Relaxed structures: Pm-3m Ca3SnO(110) on R-3m KLuS2(10-14)

3 cells of Ca3SnO(110) on 3 of KLuS2(10-14), with [1-11] along [20-2-1]; the film is strained by +2.7% and +0.1% in the plane and −0.4% along its normal. The learned potential PET-MAD placed the film on the substrate, for up to three pairs of terminations. DFT then relaxed up to 6 Å on each side of the interface, with the rest of the substrate held and the rest of the film rigid, and the same atoms of each slab alone.

The interface (63 Ca, 21 K, 21 Lu, 21 O, 42 S and 21 Sn atoms), relaxed in r2SCAN+rVV10:
189
Lattice="0 8.5538 0 -11.7845 0 0 0 0 56" pbc="T T F"
S -9.817 0.157 6.58
S -5.889 0.157 6.58
S -1.961 0.157 6.58
K -11.777 6.213 6.58
K -7.849 6.213 6.58
K -3.921 6.213 6.58
Lu -7.856 1.848 7.001
Lu -3.927 1.848 7.001
Lu 0.001 1.848 7.001
S -9.817 3.73 6.958
S -5.889 3.73 6.958
S -1.961 3.73 6.958
S -11.783 1.951 9.577
S -7.854 1.951 9.577
S -3.926 1.951 9.577
Lu -9.82 3.833 9.643
Lu -5.892 3.833 9.643
Lu -1.964 3.833 9.643
K -9.818 8.043 9.637
K -5.889 8.043 9.637
K -1.961 8.043 9.637
S -7.855 5.646 9.826
S -3.927 5.646 9.826
S 0.001 5.646 9.826
S -9.82 3.783 12.353
S -5.892 3.783 12.353
S -1.964 3.783 12.353
K -7.856 1.338 12.545
K -3.928 1.338 12.545
K 0 1.338 12.545
Lu -7.856 5.615 12.545
Lu -3.928 5.615 12.545
Lu 0 5.615 12.545
S -9.82 7.447 12.737
S -5.892 7.447 12.737
S -1.964 7.447 12.737
S -7.856 5.587 15.238
S -3.928 5.587 15.238
S 0 5.587 15.238
K -9.82 3.142 15.43
K -5.892 3.142 15.43
K -1.964 3.142 15.43
Lu -9.82 7.419 15.43
Lu -5.892 7.419 15.43
Lu -1.964 7.419 15.43
S -7.856 0.697 15.621
S -3.928 0.697 15.621
S 0 0.697 15.621
S -9.82 7.391 18.122
S -5.892 7.391 18.122
S -1.964 7.391 18.122
Lu -7.856 0.669 18.314
Lu -3.928 0.669 18.314
Lu 0 0.669 18.314
K -7.856 4.946 18.314
K -3.928 4.946 18.314
K 0 4.946 18.314
S -9.82 2.501 18.506
S -5.892 2.501 18.506
S -1.964 2.501 18.506
S -11.783 0.667 21.013
S -7.884 0.65 21.012
S -3.923 0.659 21.03
Lu -5.901 2.424 21.146
K -9.852 6.782 21.12
Lu -9.843 2.48 21.209
Lu -1.958 2.488 21.205
K -1.989 6.774 21.18
S -7.86 4.331 21.321
S -3.976 4.292 21.306
K -5.851 6.809 21.309
S -11.765 4.321 21.411
S -5.994 2.456 23.819
S -1.932 2.563 23.874
Lu -3.976 4.205 23.88
Lu -7.923 4.428 23.869
K -0.175 0.157 24.02
S -9.795 2.559 24.06
Lu -11.762 4.434 24.109
S -9.811 6.256 24.114
K -7.721 8.5 24.114
S -2.089 6.119 24.16
S -5.876 5.899 24.582
K -4 0.061 24.901
Ca -6.356 2.367 26.567
Ca -10.167 7.643 26.583
Ca -2.436 5.209 26.685
Ca -9.643 2.509 27.612
Ca -5.732 5.601 27.573
O -11.327 0.781 27.782
O -7.479 3.856 27.806
Sn -3.633 2.6 27.858
Sn -11.5 5.279 27.88
O -3.522 6.739 27.92
Ca -1.614 8.266 27.948
Sn -7.543 8.366 27.907
Ca -8.569 5.396 29.318
Ca -4.649 8.338 29.312
Ca -0.735 2.613 29.382
Ca -6.662 2.647 29.644
Ca -2.808 5.453 29.705
Ca -10.478 8.347 29.661
O -5.614 1.153 31.241
Ca -3.653 2.534 31.222
Sn -9.579 2.583 31.199
O -1.703 3.98 31.24
Ca -11.49 5.388 31.195
Sn -5.658 5.437 31.216
O -9.546 6.834 31.232
Ca -7.535 8.225 31.209
Sn -1.691 8.284 31.212
Ca -6.6 2.557 32.898
Ca -0.708 2.557 32.898
Ca -8.565 5.408 32.898
Ca -2.672 5.408 32.898
Ca -10.529 8.259 32.898
Ca -4.636 8.259 32.898
O -11.511 1.131 34.591
Ca -9.546 2.557 34.591
Sn -3.654 2.557 34.591
O -7.582 3.983 34.591
Sn -11.511 5.408 34.591
Ca -5.618 5.408 34.591
O -3.654 6.834 34.591
Sn -7.582 8.259 34.591
Ca -1.69 8.259 34.591
Ca -6.6 2.557 36.284
Ca -0.708 2.557 36.284
Ca -8.565 5.408 36.284
Ca -2.672 5.408 36.284
Ca -10.529 8.259 36.284
Ca -4.636 8.259 36.284
O -5.618 1.131 37.977
Sn -9.546 2.557 37.977
Ca -3.654 2.557 37.977
O -1.69 3.983 37.977
Ca -11.511 5.408 37.977
Sn -5.618 5.408 37.977
O -9.546 6.834 37.977
Ca -7.582 8.259 37.977
Sn -1.69 8.259 37.977
Ca -6.6 2.557 39.67
Ca -0.708 2.557 39.67
Ca -8.565 5.408 39.67
Ca -2.672 5.408 39.67
Ca -10.529 8.259 39.67
Ca -4.636 8.259 39.67
O -11.511 1.131 41.363
Ca -9.546 2.557 41.363
Sn -3.654 2.557 41.363
O -7.582 3.983 41.363
Sn -11.511 5.408 41.363
Ca -5.618 5.408 41.363
O -3.654 6.834 41.363
Sn -7.582 8.259 41.363
Ca -1.69 8.259 41.363
Ca -6.6 2.557 43.056
Ca -0.708 2.557 43.056
Ca -8.565 5.408 43.056
Ca -2.672 5.408 43.056
Ca -10.529 8.259 43.056
Ca -4.636 8.259 43.056
O -5.618 1.133 44.702
Ca -3.63 2.526 44.734
Sn -9.576 2.586 44.715
O -1.689 3.984 44.702
Ca -11.486 5.377 44.734
Sn -5.648 5.437 44.715
O -9.546 6.835 44.702
Ca -7.558 8.228 44.734
Sn -1.72 8.288 44.715
Ca -6.644 2.618 46.281
Ca -2.715 5.469 46.281
Ca -10.572 8.32 46.281
Ca -0.753 2.636 46.646
Ca -8.609 5.487 46.646
Ca -4.681 8.338 46.646
O -11.395 0.943 48.098
Ca -9.588 2.609 48.12
Sn -3.68 2.626 48.068
O -7.467 3.794 48.098
Sn -11.536 5.477 48.068
Ca -5.66 5.46 48.12
O -3.539 6.646 48.098
Sn -7.608 8.329 48.068
Ca -1.732 8.312 48.12
Ca -6.403 2.283 49.447
Ca -2.475 5.134 49.447
Ca -10.332 7.985 49.447

The strained slab of Pm-3m Ca3SnO(110) alone (63 Ca, 21 O and 21 Sn atoms), relaxed in r2SCAN+rVV10:
105
Lattice="0 8.5538 0 -11.7845 0 0 0 0 36" pbc="T T F"
Ca -6.399 2.294 6.54
Ca -2.471 5.146 6.54
Ca -10.328 7.999 6.54
O -11.388 0.947 7.89
Ca -9.581 2.617 7.874
Sn -3.677 2.636 7.917
O -7.459 3.797 7.89
Sn -11.533 5.488 7.917
Ca -5.655 5.464 7.873
O -3.532 6.648 7.89
Sn -7.606 8.339 7.918
Ca -1.724 8.317 7.875
Ca -0.746 2.632 9.337
Ca -8.602 5.485 9.339
Ca -4.674 8.333 9.336
Ca -6.646 2.633 9.695
Ca -2.72 5.483 9.695
Ca -10.575 8.337 9.695
Ca -3.636 2.545 11.248
Sn -9.583 2.608 11.236
Ca -11.493 5.398 11.248
Sn -5.655 5.459 11.236
Ca -7.564 8.249 11.249
Sn -1.726 8.31 11.236
O -5.624 1.151 11.264
O -1.696 4.002 11.263
O -9.552 6.853 11.263
Ca -6.605 2.572 12.922
Ca -0.713 2.572 12.922
Ca -8.569 5.423 12.922
Ca -2.677 5.423 12.922
Ca -10.534 8.275 12.922
Ca -4.641 8.275 12.922
O -11.516 1.147 14.615
Ca -9.552 2.572 14.615
Sn -3.659 2.572 14.615
O -7.587 3.998 14.615
Sn -11.516 5.423 14.615
Ca -5.623 5.423 14.615
O -3.659 6.849 14.615
Sn -7.587 8.275 14.615
Ca -1.695 8.275 14.615
Ca -6.605 2.572 16.308
Ca -0.713 2.572 16.308
Ca -8.569 5.423 16.308
Ca -2.677 5.423 16.308
Ca -10.534 8.275 16.308
Ca -4.641 8.275 16.308
O -5.623 1.147 18.001
Sn -9.552 2.572 18.001
Ca -3.659 2.572 18.001
O -1.695 3.998 18.001
Ca -11.516 5.423 18.001
Sn -5.623 5.423 18.001
O -9.552 6.849 18.001
Ca -7.587 8.275 18.001
Sn -1.695 8.275 18.001
Ca -6.605 2.572 19.694
Ca -0.713 2.572 19.694
Ca -8.569 5.423 19.694
Ca -2.677 5.423 19.694
Ca -10.534 8.275 19.694
Ca -4.641 8.275 19.694
O -11.516 1.147 21.387
Ca -9.552 2.572 21.387
Sn -3.659 2.572 21.387
O -7.587 3.998 21.387
Sn -11.516 5.423 21.387
Ca -5.623 5.423 21.387
O -3.659 6.849 21.387
Sn -7.587 8.275 21.387
Ca -1.695 8.275 21.387
Ca -6.605 2.572 23.08
Ca -0.713 2.572 23.08
Ca -8.569 5.423 23.08
Ca -2.677 5.423 23.08
Ca -10.534 8.275 23.08
Ca -4.641 8.275 23.08
O -5.623 1.148 24.726
Sn -9.581 2.601 24.739
O -1.694 3.999 24.726
Sn -5.653 5.452 24.739
O -9.551 6.851 24.726
Sn -1.725 8.304 24.739
Ca -3.635 2.541 24.758
Ca -11.491 5.392 24.758
Ca -7.563 8.244 24.758
Ca -6.649 2.633 26.305
Ca -2.72 5.484 26.305
Ca -10.577 8.336 26.305
Ca -0.758 2.651 26.67
Ca -8.614 5.502 26.67
Ca -4.686 8.353 26.67
O -11.4 0.958 28.122
Ca -9.594 2.624 28.144
Sn -3.685 2.641 28.092
O -7.472 3.81 28.122
Sn -11.541 5.492 28.092
Ca -5.665 5.476 28.144
O -3.544 6.661 28.122
Sn -7.613 8.344 28.092
Ca -1.737 8.327 28.144
Ca -6.408 2.298 29.471
Ca -2.48 5.149 29.471
Ca -10.336 8 29.471
